Relaxed structures from a DFT study of interstitial Cu in HfZrO4 (P-1)

They can include metastable forms and reference structures, such as a clean host or a free molecule. Learned potentials proposed many of the starting structures, and made any amorphous part.

A periodic cell (CuHf12O48Zr12, charge +1), relaxed in r2SCAN:
73
Lattice="-6.0065 5.1987 -5.2178 -6.0416 -5.2094 -5.2139 -3.3502 0.0228 10.493" pbc="T T T"
O -8.531 -0.871 -7.015
Zr -10.27 0.209 -6.698
Hf -7.391 -2.396 -6.303
Hf -7.293 2.862 -6.185
O -9.05 1.758 -6.027
O -10.916 -1.272 -5.295
O -6.325 -3.93 -5.108
O -11.381 1.281 -5.079
O -6.251 1.279 -5.081
O -8.11 -1.751 -4.389
O -8.088 3.459 -4.346
Hf -4.838 -2.803 -4.166
Hf -9.834 -2.813 -4.095
Hf -9.828 2.398 -4.109
Zr -12.037 -0.214 -3.655
Zr -6.941 -0.212 -3.674
O -8.668 0.874 -3.405
O -10.461 -1.355 -2.685
O -5.354 -1.359 -2.708
O -5.307 3.836 -2.675
O -5.848 -3.843 -2.475
O -10.961 1.375 -2.458
O -5.826 1.353 -2.47
O -7.647 -0.862 -1.753
O -12.746 -0.851 -1.713
O -2.464 -0.835 -1.731
O -7.619 4.338 -1.739
Zr -9.373 0.226 -1.479
Zr -4.237 0.222 -1.491
Zr -14.48 0.236 -1.449
Hf -6.472 -2.375 -1.057
Hf -6.444 2.815 -1.051
O -8.186 -3.458 -0.767
O -8.187 1.761 -0.767
O -3.07 1.765 -0.794
O -10.028 -1.296 -0.079
O -4.893 -1.271 -0.087
O -5.372 1.288 0.146
O -10.514 1.263 0.167
O -7.212 -1.73 0.844
O -12.335 -1.8 0.87
O -7.187 3.471 0.852
Hf -8.917 -2.815 1.127
Hf -8.899 2.425 1.122
Zr -11.151 -0.327 1.534
Zr -6.031 -0.202 1.548
Zr -0.889 -0.209 1.575
O -7.757 -4.314 1.848
O -12.98 0.799 1.778
O -7.782 0.884 1.842
O -2.631 0.877 1.823
Cu -11.662 2.25 1.981
O -9.571 -1.349 2.541
O -4.455 -1.344 2.529
O -9.483 3.897 2.589
O -10.074 -3.824 2.777
O -10.105 1.416 2.786
O -4.939 1.36 2.761
O -6.761 -0.854 3.479
Zr -3.344 0.232 3.742
Zr -8.479 0.243 3.752
Hf -5.585 -2.364 4.143
Hf -5.564 2.806 4.16
O -7.317 -3.408 4.477
O -7.3 1.756 4.466
O -9.167 -1.256 5.157
O -4.037 -1.275 5.161
O -9.083 3.974 5.232
O -4.459 1.286 5.377
O -6.416 -1.641 6.069
Hf -8.034 2.388 6.396
Zr -5.092 -0.161 6.823
O -6.853 0.889 7.091

A periodic cell (CuHf12O48Zr12, charge +3), relaxed in r2SCAN:
73
Lattice="-6.0065 5.1987 -5.2178 -6.0416 -5.2094 -5.2139 -3.3502 0.0228 10.493" pbc="T T T"
O -8.576 -0.852 -7.021
Zr -10.352 0.119 -6.698
Hf -7.45 -2.394 -6.346
O -9.017 1.792 -6.167
O -10.943 -1.307 -5.288
O -6.388 -3.972 -5.171
O -11.334 1.273 -5.115
O -6.203 1.275 -5.061
O -8.119 -1.78 -4.41
O -8.066 3.427 -4.417
Hf -4.989 -2.813 -4.273
Hf -9.854 -2.83 -4.093
Hf -9.844 2.441 -4.105
Zr -12.05 -0.219 -3.669
Zr -6.98 -0.216 -3.691
O -8.692 0.875 -3.482
O -10.465 -1.353 -2.692
O -5.361 -1.381 -2.733
O -5.307 3.854 -2.676
Cu -3.03 -2.602 -2.599
O -5.873 -3.866 -2.526
O -10.967 1.375 -2.461
O -5.826 1.355 -2.472
O -2.535 -1.024 -1.812
O -7.643 -0.849 -1.778
O -7.638 4.325 -1.759
O -12.753 -0.839 -1.743
Zr -14.473 0.241 -1.494
Zr -9.382 0.22 -1.493
Zr -4.322 0.241 -1.491
Hf -6.496 -2.385 -1.067
Hf -6.494 2.799 -1.041
O -8.194 -3.454 -0.784
O -3.081 1.704 -0.82
O -8.215 1.753 -0.773
O -10.015 -1.255 -0.073
O -4.887 -1.28 -0.103
O -5.396 1.27 0.143
O -10.523 1.295 0.174
O -7.196 -1.737 0.841
O -12.329 -1.688 0.89
O -7.216 3.469 0.852
Hf -8.916 -2.784 1.11
Hf -8.913 2.4 1.138
Zr -11.089 -0.226 1.561
Zr -6.027 -0.207 1.562
Zr -0.937 -0.226 1.562
O -7.77 -4.308 1.83
O -2.659 0.85 1.81
O -7.765 0.865 1.848
O -12.875 1.04 1.886
O -4.442 -1.36 2.532
O -9.584 -1.34 2.542
O -9.539 3.88 2.595
O -10.103 -3.839 2.746
O -10.048 1.395 2.804
O -4.945 1.368 2.763
O -6.719 -0.863 3.55
Zr -3.36 0.234 3.739
Zr -8.43 0.231 3.761
Hf -5.566 -2.426 4.175
Hf -5.556 2.845 4.164
Hf -10.423 2.825 4.342
O -7.342 -3.416 4.49
O -7.289 1.793 4.482
O -9.207 -1.261 5.131
O -4.077 -1.259 5.184
O -9.023 3.985 5.238
O -4.466 1.32 5.359
O -6.394 -1.777 6.241
Hf -7.96 2.407 6.416
Zr -5.06 -0.105 6.769
O -6.834 0.867 7.093

A periodic cell (CuHf12O48Zr12, charge -1), relaxed in r2SCAN:
73
Lattice="-6.0065 5.1987 -5.2178 -6.0416 -5.2094 -5.2139 -3.3502 0.0228 10.493" pbc="T T T"
O -8.573 -0.904 -7.059
Zr -10.282 0.202 -6.748
Hf -7.445 -2.42 -6.35
Hf -7.365 2.796 -6.348
O -9.134 1.76 -6.069
O -10.925 -1.286 -5.331
O -6.486 1.35 -5.191
O -6.272 -4 -5.101
O -11.405 1.274 -5.098
O -8.153 -1.725 -4.42
O -8.146 3.497 -4.443
Hf -9.821 -2.816 -4.083
Hf -9.817 2.38 -4.138
Zr -6.842 -0.208 -3.765
Zr -12.053 -0.218 -3.697
O -8.628 0.907 -3.422
O -5.284 -1.407 -2.708
O -10.463 -1.347 -2.708
O -5.346 3.811 -2.739
O -5.86 -3.868 -2.493
O -5.789 1.326 -2.473
O -10.948 1.368 -2.487
O -7.607 -0.874 -1.808
O -12.72 -0.807 -1.764
O -2.499 -0.85 -1.813
O -7.63 4.309 -1.769
Zr -9.336 0.223 -1.531
Zr -4.231 0.234 -1.464
Zr -14.459 0.217 -1.438
Hf -6.465 -2.382 -1.08
Hf -6.439 2.807 -1.078
O -8.183 -3.451 -0.786
O -8.158 1.731 -0.781
O -3.039 1.677 -0.695
O -10.009 -1.262 -0.106
O -4.909 -1.263 -0.09
O -10.493 1.286 0.112
O -5.374 1.29 0.151
O -12.371 -1.704 0.795
O -7.211 -1.731 0.823
O -7.193 3.459 0.834
Hf -8.921 -2.786 1.113
Hf -8.909 2.361 1.116
Zr -0.903 -0.263 1.509
Zr -11.168 -0.219 1.518
Zr -6.035 -0.208 1.563
O -7.77 -4.325 1.81
O -12.924 0.856 1.813
O -7.758 0.867 1.824
O -2.613 0.887 1.846
O -9.616 -1.351 2.49
O -4.433 -1.35 2.523
O -9.492 3.851 2.55
O -10.112 1.383 2.706
O -9.998 -3.848 2.8
O -4.929 1.358 2.769
O -6.745 -0.886 3.467
Zr -3.332 0.234 3.736
Zr -8.528 0.206 3.79
Hf -5.543 -2.379 4.156
Hf -5.57 2.845 4.156
O -7.34 1.887 4.331
O -7.28 -3.439 4.462
O -9.295 -1.428 5.073
O -3.983 -1.263 5.147
O -9.141 3.926 5.142
O -4.452 1.308 5.374
O -6.279 -1.746 6.117
Cu -7.463 -0.193 6.085
Hf -8.094 -2.865 6.337
Hf -8.056 2.333 6.261
Zr -4.984 -0.165 6.85
O -6.599 1.147 7.26

A periodic cell (CuHf12O48Zr12, atomic moments summing to 0.8 μB), relaxed in r2SCAN:
73
Lattice="-6.0065 5.1987 -5.2178 -6.0416 -5.2094 -5.2139 -3.3502 0.0228 10.493" pbc="T T T"
O -8.541 -0.897 -7.032
Zr -10.267 0.195 -6.728
Hf -7.39 -2.402 -6.314
Hf -7.366 2.801 -6.333
O -9.112 1.752 -6.055
O -10.921 -1.289 -5.326
O -6.411 1.336 -5.168
O -6.277 -3.969 -5.1
O -11.4 1.274 -5.095
O -8.126 -1.735 -4.412
O -8.133 3.484 -4.435
Hf -9.827 -2.813 -4.098
Hf -9.827 2.386 -4.134
Zr -12.054 -0.221 -3.693
Zr -6.909 -0.205 -3.727
O -8.648 0.895 -3.42
O -5.291 -1.38 -2.737
O -10.46 -1.349 -2.708
O -5.337 3.824 -2.736
O -5.848 -3.864 -2.486
O -5.789 1.333 -2.49
O -10.956 1.365 -2.483
O -7.618 -0.87 -1.798
O -2.497 -0.851 -1.815
O -12.737 -0.834 -1.767
O -7.631 4.315 -1.78
Zr -14.466 0.22 -1.451
Zr -9.361 0.222 -1.513
Zr -4.224 0.239 -1.464
Hf -6.467 -2.384 -1.076
Hf -6.447 2.811 -1.079
O -8.183 -3.453 -0.787
O -8.165 1.735 -0.793
O -3.031 1.715 -0.747
O -10.017 -1.27 -0.093
O -4.903 -1.265 -0.099
O -10.497 1.28 0.114
O -5.363 1.288 0.14
O -12.371 -1.706 0.812
O -7.209 -1.731 0.823
O -7.199 3.466 0.819
Hf -8.921 -2.793 1.111
Hf -8.917 2.378 1.097
Zr -11.159 -0.225 1.53
Zr -0.914 -0.248 1.514
Zr -6.027 -0.21 1.554
O -7.774 -4.323 1.818
O -12.911 0.837 1.832
O -7.754 0.882 1.809
O -2.622 0.886 1.827
O -9.592 -1.35 2.512
O -4.44 -1.35 2.519
O -9.501 3.853 2.545
O -10.106 1.39 2.71
O -10.031 -3.844 2.792
O -4.931 1.362 2.76
O -6.753 -0.877 3.465
Zr -8.524 0.245 3.716
Zr -3.339 0.236 3.73
Hf -5.56 -2.385 4.152
Hf -5.565 2.837 4.159
O -7.323 1.848 4.378
O -7.289 -3.451 4.469
O -9.201 -1.338 5.128
O -3.995 -1.267 5.142
O -9.137 3.94 5.149
O -4.454 1.3 5.372
Cu -7.507 -0.26 6.035
O -6.281 -1.777 6.115
Hf -8.063 2.395 6.288
Hf -8.082 -2.902 6.366
Zr -4.989 -0.181 6.834
O -6.69 1.069 7.173

A periodic cell (CuHf12O48Zr12, charge +2, atomic moments summing to 0.9 μB), relaxed in r2SCAN:
73
Lattice="-6.0065 5.1987 -5.2178 -6.0416 -5.2094 -5.2139 -3.3502 0.0228 10.493" pbc="T T T"
O -8.569 -0.858 -7.02
Zr -10.33 0.15 -6.703
Hf -7.435 -2.389 -6.342
O -9.023 1.767 -6.085
Hf -7.121 2.809 -6.148
O -10.937 -1.295 -5.29
O -6.375 -3.966 -5.164
O -11.356 1.275 -5.107
O -6.213 1.275 -5.059
O -8.115 -1.769 -4.404
O -8.061 3.43 -4.38
Hf -9.848 -2.823 -4.095
Hf -9.832 2.416 -4.108
Zr -12.051 -0.219 -3.668
Zr -6.963 -0.219 -3.683
O -8.679 0.871 -3.442
O -10.466 -1.353 -2.691
O -5.351 -1.379 -2.736
O -5.308 3.848 -2.677
Cu -3.029 -2.603 -2.601
O -5.873 -3.857 -2.516
O -10.97 1.371 -2.459
O -5.82 1.352 -2.466
O -2.499 -0.951 -1.778
O -7.642 -0.853 -1.77
O -12.76 -0.844 -1.741
O -7.629 4.334 -1.749
Zr -14.489 0.235 -1.495
Zr -9.384 0.227 -1.485
Zr -4.282 0.236 -1.487
Hf -6.493 -2.385 -1.066
Hf -6.479 2.804 -1.042
O -8.202 -3.447 -0.786
O -3.082 1.734 -0.814
O -8.205 1.753 -0.77
O -10.026 -1.258 -0.075
O -4.887 -1.282 -0.103
O -5.384 1.272 0.145
O -10.523 1.296 0.173
O -7.205 -1.738 0.839
O -12.328 -1.719 0.883
O -7.208 3.462 0.855
Hf -8.931 -2.789 1.112
Hf -8.917 2.399 1.136
Zr -11.128 -0.222 1.558
Zr -6.026 -0.213 1.555
Zr -0.922 -0.221 1.565
O -7.78 -4.319 1.819
O -7.768 0.868 1.84
O -2.651 0.858 1.81
O -12.911 0.966 1.85
O -4.44 -1.357 2.53
O -9.59 -1.337 2.536
O -9.537 3.871 2.586
O -10.102 -3.834 2.747
O -10.059 1.393 2.806
O -4.944 1.367 2.76
O -6.731 -0.858 3.511
Zr -3.359 0.233 3.738
Zr -8.446 0.233 3.753
Hf -5.578 -2.402 4.178
Hf -5.562 2.838 4.165
O -7.348 -3.417 4.451
O -7.294 1.783 4.475
O -9.197 -1.261 5.129
O -4.054 -1.26 5.177
O -9.036 3.98 5.234
O -4.473 1.31 5.36
Hf -8.29 -2.795 6.218
O -6.388 -1.754 6.156
Hf -7.975 2.404 6.412
Zr -5.081 -0.135 6.773
O -6.841 0.873 7.09

A periodic cell (CuHf12O48Zr12, charge +3), relaxed in r2SCAN:
73
Lattice="-6.0065 5.1987 -5.2178 -6.0416 -5.2094 -5.2139 -3.3502 0.0228 10.493" pbc="T T T"
O -8.48 -0.844 -7.019
Zr -10.269 0.174 -6.709
Hf -7.385 -2.376 -6.25
Hf -7.383 2.811 -6.29
O -9.086 1.74 -6.079
O -10.904 -1.257 -5.299
O -6.285 -3.907 -5.141
O -11.381 1.272 -5.08
O -6.237 1.293 -5.087
O -8.116 -1.722 -4.382
O -8.084 3.45 -4.408
Hf -9.834 -2.808 -4.099
Hf -4.77 -2.729 -4.106
Hf -9.812 2.402 -4.119
Hf -4.744 2.385 -4.115
Zr -12.021 -0.159 -3.669
Zr -6.936 -0.193 -3.671
O -8.663 0.883 -3.397
O -10.518 -1.349 -2.652
O -5.332 -1.323 -2.695
O -5.282 3.869 -2.724
O -5.76 -3.834 -2.505
O -5.825 1.385 -2.472
O -10.963 1.357 -2.442
O -7.63 -0.86 -1.753
O -2.487 -0.833 -1.804
O -7.579 4.345 -1.764
O -12.809 -0.798 -1.582
Zr -9.333 0.236 -1.469
Zr -4.232 0.246 -1.485
Hf -6.447 -2.374 -1.06
Hf -6.434 2.823 -1.043
O -8.167 -3.456 -0.78
O -8.161 1.776 -0.756
O -3.056 1.776 -0.788
O -4.877 -1.267 -0.092
O -9.992 -1.277 -0.018
Cu -12.815 0.022 0.054
O -5.361 1.293 0.146
O -10.465 1.272 0.185
O -7.179 -1.754 0.846
O -12.36 -1.569 0.842
O -7.157 3.479 0.918
Hf -8.894 -2.805 1.091
Hf -8.863 2.413 1.125
Zr -6.006 -0.218 1.539
Zr -0.906 -0.208 1.524
Zr -10.843 -0.189 1.735
O -12.827 0.839 1.692
O -2.606 0.889 1.809
O -7.805 -4.344 1.852
O -7.753 0.857 1.856
O -4.413 -1.358 2.527
O -9.601 3.87 2.505
O -9.446 -1.379 2.626
O -10.182 -3.779 2.71
O -4.907 1.349 2.749
O -9.994 1.378 2.823
O -6.706 -0.895 3.5
Zr -8.787 -4.974 3.599
Zr -3.302 0.22 3.725
Zr -8.373 0.251 3.822
Hf -5.493 -2.358 4.169
Hf -5.467 2.756 4.16
O -7.271 -3.587 4.487
O -7.227 1.8 4.491
O -4 -1.265 5.142
O -9.13 3.975 5.143
O -9.119 -1.255 5.205
O -4.469 1.304 5.341
O -6.361 -1.748 6.054
Zr -5.214 -0.201 6.725
O -6.88 0.947 7.048

A periodic cell (CuHf12O48Zr12, charge +2, atomic moments summing to 0.9 μB), relaxed in r2SCAN:
73
Lattice="-6.0065 5.1987 -5.2178 -6.0416 -5.2094 -5.2139 -3.3502 0.0228 10.493" pbc="T T T"
O -8.519 -0.897 -6.972
Zr -10.207 0.223 -6.657
Hf -7.344 -2.398 -6.304
Hf -7.301 2.754 -6.301
O -9.051 1.763 -5.981
O -10.932 -1.281 -5.265
O -6.279 -3.95 -5.068
O -11.396 1.286 -5.059
O -6.282 1.27 -5.126
O -8.162 -1.778 -4.407
O -8.097 3.528 -4.378
Hf -9.913 -2.768 -4.09
Hf -9.872 2.385 -4.086
Zr -7.008 -0.235 -3.735
Zr -12.082 -0.207 -3.645
Zr -6.674 4.992 -3.529
O -8.698 0.881 -3.42
O -5.395 -1.361 -2.743
O -10.49 -1.344 -2.672
O -5.235 3.802 -2.638
O -5.939 1.394 -2.541
O -5.812 -3.848 -2.432
O -10.982 1.372 -2.447
O -7.647 -0.847 -1.769
O -12.788 -0.865 -1.727
O -2.569 -0.849 -1.701
O -7.595 4.363 -1.739
Zr -4.497 0.212 -1.647
Zr -9.394 0.23 -1.465
Zr -14.503 0.227 -1.449
Hf -6.525 -2.393 -1.044
Hf -6.493 2.82 -1.016
O -8.235 -3.456 -0.805
O -3.076 1.667 -0.798
O -8.217 1.768 -0.769
O -10.043 -1.275 -0.067
O -4.928 -1.26 -0.104
Cu -2.585 -0.007 0.023
O -5.412 1.289 0.104
O -10.523 1.285 0.169
O -7.239 -1.755 0.84
O -12.352 -1.753 0.867
O -7.223 3.462 0.866
Hf -8.97 -2.809 1.13
Hf -8.952 2.395 1.14
Zr -11.171 -0.222 1.567
Zr -6.063 -0.219 1.55
O -2.598 0.845 1.741
O -7.811 -4.326 1.841
O -7.78 0.871 1.825
O -12.917 0.86 1.872
O -9.585 -1.364 2.549
O -4.443 -1.34 2.527
O -9.613 3.852 2.578
O -4.91 1.367 2.738
O -10.114 -3.849 2.796
O -10.078 1.354 2.773
O -6.748 -0.865 3.472
Zr -8.483 0.215 3.745
Zr -3.373 0.199 3.741
Hf -5.588 -2.381 4.19
Hf -5.571 2.825 4.176
O -7.297 1.752 4.45
O -7.32 -3.435 4.478
O -9.168 -1.276 5.16
O -4.019 -1.258 5.157
O -9.112 3.933 5.211
O -4.497 1.278 5.377
O -6.326 -1.727 6.12
Hf -8.031 2.4 6.331
Hf -8.033 -2.794 6.364
Zr -5.144 -0.181 6.796
O -6.925 0.863 7.06

A periodic cell (CuHf12O48Zr12, charge +1), relaxed in r2SCAN:
73
Lattice="-6.0065 5.1987 -5.2178 -6.0416 -5.2094 -5.2139 -3.3502 0.0228 10.493" pbc="T T T"
O -8.528 -0.88 -7.003
Zr -10.273 0.175 -6.688
Hf -7.39 -2.411 -6.291
O -9.032 1.751 -6.066
Hf -7.246 2.852 -6.138
O -10.918 -1.291 -5.277
O -6.33 -3.949 -5.097
O -11.362 1.263 -5.067
O -6.24 1.27 -5.057
O -8.109 -1.764 -4.376
O -8.078 3.442 -4.329
Hf -4.84 -2.819 -4.164
Hf -9.829 -2.833 -4.081
Hf -9.828 2.387 -4.092
Zr -6.94 -0.228 -3.656
Zr -12.038 -0.234 -3.643
O -8.666 0.862 -3.398
O -10.459 -1.372 -2.671
O -5.354 -1.377 -2.695
O -5.31 3.811 -2.649
O -5.849 -3.859 -2.458
O -5.817 1.33 -2.446
O -10.959 1.358 -2.442
O -12.734 -0.855 -1.69
O -7.644 -0.877 -1.74
O -2.459 -0.863 -1.717
O -7.613 4.322 -1.716
Zr -9.375 0.212 -1.462
Zr -4.228 0.197 -1.471
Zr -14.473 0.224 -1.435
Hf -6.473 -2.392 -1.036
Hf -6.447 2.79 -1.024
O -8.183 -3.473 -0.751
O -3.068 1.747 -0.784
O -8.189 1.74 -0.749
O -10.022 -1.301 -0.06
O -4.886 -1.294 -0.067
O -10.518 1.255 0.179
O -5.367 1.263 0.167
O -12.308 -1.833 0.901
O -7.202 -1.753 0.869
O -7.185 3.44 0.885
Hf -8.919 -2.828 1.143
Hf -8.908 2.395 1.146
Zr -11.152 -0.318 1.544
Zr -6.027 -0.219 1.571
Zr -0.881 -0.22 1.599
O -13.016 0.73 1.75
O -2.625 0.861 1.846
O -7.761 -4.34 1.858
O -7.78 0.854 1.859
Cu -11.846 2.227 2.275
O -4.442 -1.368 2.549
O -9.57 -1.362 2.556
O -9.493 3.869 2.612
O -10.074 -3.844 2.79
O -4.932 1.342 2.782
O -10.096 1.393 2.798
O -6.74 -0.855 3.513
Zr -8.47 0.221 3.772
Zr -3.34 0.212 3.767
Hf -5.583 -2.392 4.18
Hf -5.56 2.791 4.184
O -7.334 -3.406 4.467
O -7.304 1.754 4.476
O -9.165 -1.271 5.176
O -4.029 -1.294 5.195
O -9.061 3.965 5.26
O -4.455 1.266 5.392
O -6.381 -1.715 6.116
Hf -8.011 2.372 6.421
Zr -5.093 -0.185 6.838
O -6.855 0.852 7.101

A periodic cell (CuHf12O48Zr12, charge +1), relaxed in r2SCAN:
73
Lattice="-6.0065 5.1987 -5.2178 -6.0416 -5.2094 -5.2139 -3.3502 0.0228 10.493" pbc="T T T"
O -8.541 -0.869 -7.01
Zr -10.268 0.233 -6.717
Hf -7.394 -2.392 -6.295
Hf -7.348 2.814 -6.26
O -9.074 1.747 -5.996
O -10.926 -1.267 -5.312
O -6.282 -3.909 -5.096
O -11.403 1.299 -5.083
O -6.269 1.285 -5.104
O -8.128 -1.735 -4.398
O -8.103 3.474 -4.381
Hf -9.845 -2.801 -4.112
Hf -9.824 2.405 -4.107
Zr -12.063 -0.183 -3.691
Zr -6.931 -0.218 -3.692
O -8.647 0.897 -3.402
O -10.473 -1.317 -2.706
O -5.34 -1.345 -2.719
O -5.314 3.854 -2.712
O -5.855 -3.834 -2.48
O -10.948 1.385 -2.465
O -5.823 1.37 -2.49
O -7.642 -0.866 -1.773
O -2.515 -0.875 -1.751
O -12.765 -0.788 -1.751
O -7.616 4.342 -1.762
Zr -9.353 0.25 -1.492
Zr -4.256 0.234 -1.516
Zr -14.508 0.265 -1.441
Hf -6.484 -2.383 -1.073
Hf -11.604 -2.25 -1.089
Hf -6.447 2.828 -1.064
O -8.225 -3.441 -0.769
O -3.063 1.75 -0.795
O -8.162 1.752 -0.762
O -10.041 -1.259 -0.088
O -4.92 -1.267 -0.102
O -10.495 1.29 0.148
O -5.376 1.285 0.13
O -12.367 -1.718 0.83
O -7.243 -1.728 0.834
O -7.187 3.47 0.854
Hf -8.953 -2.795 1.114
Hf -8.909 2.408 1.129
Zr -6.04 -0.214 1.505
Zr -0.892 -0.201 1.53
Zr -11.2 -0.195 1.552
O -7.8 -4.301 1.829
O -7.776 0.867 1.842
O -2.639 0.889 1.813
O -12.913 0.902 1.852
O -9.608 -1.332 2.523
O -4.473 -1.319 2.527
O -9.525 3.844 2.599
O -10.087 -3.823 2.785
O -10.121 1.388 2.758
O -4.956 1.409 2.754
O -6.845 -0.949 3.441
Zr -8.627 0.23 3.696
Zr -3.329 0.221 3.718
Hf -5.549 -2.404 4.202
O -7.369 1.856 4.389
O -7.291 -3.441 4.485
Cu -6.074 0.374 4.538
O -9.167 -1.251 5.152
O -3.951 -1.293 5.179
O -9.127 3.965 5.188
O -4.527 1.261 5.365
O -6.315 -1.72 6.097
Hf -8.062 -2.777 6.366
Hf -8.049 2.428 6.373
Zr -5.087 -0.244 6.895
O -6.851 0.902 7.048

A periodic cell (CuHf12O48Zr12, atomic moments summing to 0.8 μB), relaxed in r2SCAN:
73
Lattice="-6.0065 5.1987 -5.2178 -6.0416 -5.2094 -5.2139 -3.3502 0.0228 10.493" pbc="T T T"
O -8.534 -0.868 -7.012
Zr -10.278 0.211 -6.698
Hf -7.397 -2.402 -6.309
Hf -7.3 2.841 -6.243
O -9.058 1.744 -6.018
O -10.921 -1.268 -5.289
O -6.328 -3.935 -5.105
O -11.386 1.279 -5.08
O -6.247 1.277 -5.077
O -8.115 -1.746 -4.382
O -8.087 3.449 -4.361
Hf -9.834 -2.815 -4.095
Hf -9.823 2.396 -4.115
Zr -6.943 -0.207 -3.68
Zr -12.042 -0.219 -3.646
O -8.669 0.873 -3.398
O -10.45 -1.358 -2.68
O -5.355 -1.352 -2.716
O -5.307 3.844 -2.673
O -5.851 -3.845 -2.478
O -10.956 1.375 -2.458
O -5.844 1.364 -2.468
O -7.645 -0.858 -1.753
O -12.713 -0.84 -1.699
O -2.449 -0.767 -1.672
O -7.625 4.333 -1.747
Zr -9.376 0.231 -1.469
Zr -4.238 0.231 -1.494
Zr -14.486 0.222 -1.437
Hf -6.48 -2.38 -1.058
Hf -6.457 2.818 -1.04
O -8.187 -3.467 -0.774
O -8.195 1.759 -0.761
O -3.081 1.786 -0.79
O -10.021 -1.289 -0.069
O -4.899 -1.276 -0.097
O -5.373 1.289 0.141
O -10.532 1.268 0.173
O -7.219 -1.739 0.832
O -12.328 -1.788 0.888
O -7.193 3.476 0.856
Hf -8.928 -2.836 1.13
Hf -8.925 2.425 1.146
Zr -6.039 -0.207 1.529
Zr -11.137 -0.313 1.551
Zr -0.899 -0.226 1.559
O -12.948 0.843 1.798
O -7.762 0.887 1.831
O -2.633 0.875 1.823
O -7.75 -4.315 1.852
Cu -11.676 2.34 1.95
O -9.572 -1.369 2.54
O -4.446 -1.341 2.518
O -9.374 3.898 2.628
O -10.069 -3.831 2.784
O -10.027 1.328 2.8
O -4.941 1.36 2.761
O -6.76 -0.87 3.42
Zr -3.357 0.226 3.748
Zr -8.459 0.235 3.764
Hf -5.597 -2.355 4.137
Hf -5.554 2.803 4.18
O -7.318 -3.416 4.466
O -7.286 1.757 4.476
O -9.196 -1.261 5.149
O -4.034 -1.289 5.15
O -9.086 3.962 5.237
O -4.455 1.271 5.377
O -6.509 -1.575 5.967
Hf -8.187 -2.772 6.307
Hf -8.031 2.389 6.397
Zr -5.101 -0.23 6.865
O -6.867 0.893 7.106

A periodic cell (CuHf12O48Zr12, charge -1), relaxed in r2SCAN:
73
Lattice="-6.0065 5.1987 -5.2178 -6.0416 -5.2094 -5.2139 -3.3502 0.0228 10.493" pbc="T T T"
O -8.529 -0.859 -7.024
Zr -10.279 0.22 -6.722
Hf -7.386 -2.4 -6.342
O -9.043 1.72 -6.025
O -10.918 -1.264 -5.303
O -6.318 -3.93 -5.124
O -11.374 1.281 -5.099
O -6.204 1.275 -5.066
O -8.107 -1.734 -4.395
O -8.066 3.436 -4.399
Hf -9.816 -2.809 -4.107
Hf -9.797 2.399 -4.14
Zr -12.037 -0.224 -3.659
Zr -6.925 -0.194 -3.7
O -8.645 0.886 -3.403
O -10.43 -1.352 -2.696
O -5.343 -1.337 -2.738
O -5.293 3.857 -2.694
O -5.843 -3.838 -2.502
O -10.935 1.379 -2.479
O -5.832 1.377 -2.468
O -7.634 -0.861 -1.777
O -7.617 4.321 -1.785
O -12.686 -0.842 -1.712
O -2.414 -0.719 -1.636
Zr -9.358 0.236 -1.48
Zr -4.21 0.246 -1.505
Zr -14.474 0.219 -1.44
Hf -6.468 -2.378 -1.084
Hf -6.463 2.822 -1.041
O -8.163 -3.482 -0.793
O -8.183 1.749 -0.753
O -3.077 1.817 -0.804
O -9.994 -1.286 -0.079
O -4.882 -1.281 -0.127
O -10.515 1.252 0.139
O -5.348 1.297 0.127
O -7.216 -1.728 0.785
O -7.204 3.498 0.835
O -12.301 -1.755 0.884
Hf -8.92 -2.844 1.119
Hf -8.963 2.418 1.178
Zr -6.023 -0.209 1.491
Zr -0.894 -0.247 1.514
Zr -11.1 -0.271 1.57
O -12.93 0.874 1.784
O -7.689 0.911 1.826
O -2.617 0.877 1.794
O -7.713 -4.288 1.853
Cu -11.723 2.406 1.873
O -9.556 -1.392 2.526
O -4.409 -1.336 2.489
O -9.294 3.919 2.622
O -10.045 -3.841 2.772
O -9.87 1.235 2.846
O -4.914 1.365 2.754
O -6.738 -0.927 3.327
Zr -3.346 0.224 3.73
Zr -8.376 0.213 3.792
Hf -5.572 -2.355 4.12
Hf -10.639 2.821 4.146
Hf -5.52 2.815 4.183
O -7.287 -3.429 4.464
O -7.225 1.744 4.496
O -9.215 -1.269 5.125
O -4.017 -1.295 5.119
O -9.064 3.953 5.211
O -4.425 1.263 5.367
O -6.589 -1.461 5.845
Hf -8.176 -2.753 6.276
Hf -8.009 2.403 6.39
Zr -5.1 -0.286 6.874
O -6.841 0.915 7.119
